Relaxed surfaces of Mn2Si (P4/nmm)

Miller indices refer to the conventional cell with roughly a = 3.7 Å, c = 5.8 Å. A slab's termination, or an adsorbate's site, needn't be the most stable one. Unless it was free, the lattice is the bulk crystal's, which may come from another functional.

A (001) slab (8 Mn and 4 Si atoms), relaxed in r2SCAN:
12
Lattice="3.6286 0 0 0 3.6286 0 0 0 24.8584" pbc="T T F"
Mn 1.814 0 7.238
Si 0 1.814 7.655
Mn 0 0 9.311
Mn 1.814 1.814 9.311
Si 1.814 0 10.914
Mn 0 1.814 11.461
Mn 1.814 0 13.397
Si 0 1.814 13.944
Mn 0 0 15.547
Mn 1.814 1.814 15.547
Si 1.814 0 17.204
Mn 0 1.814 17.62
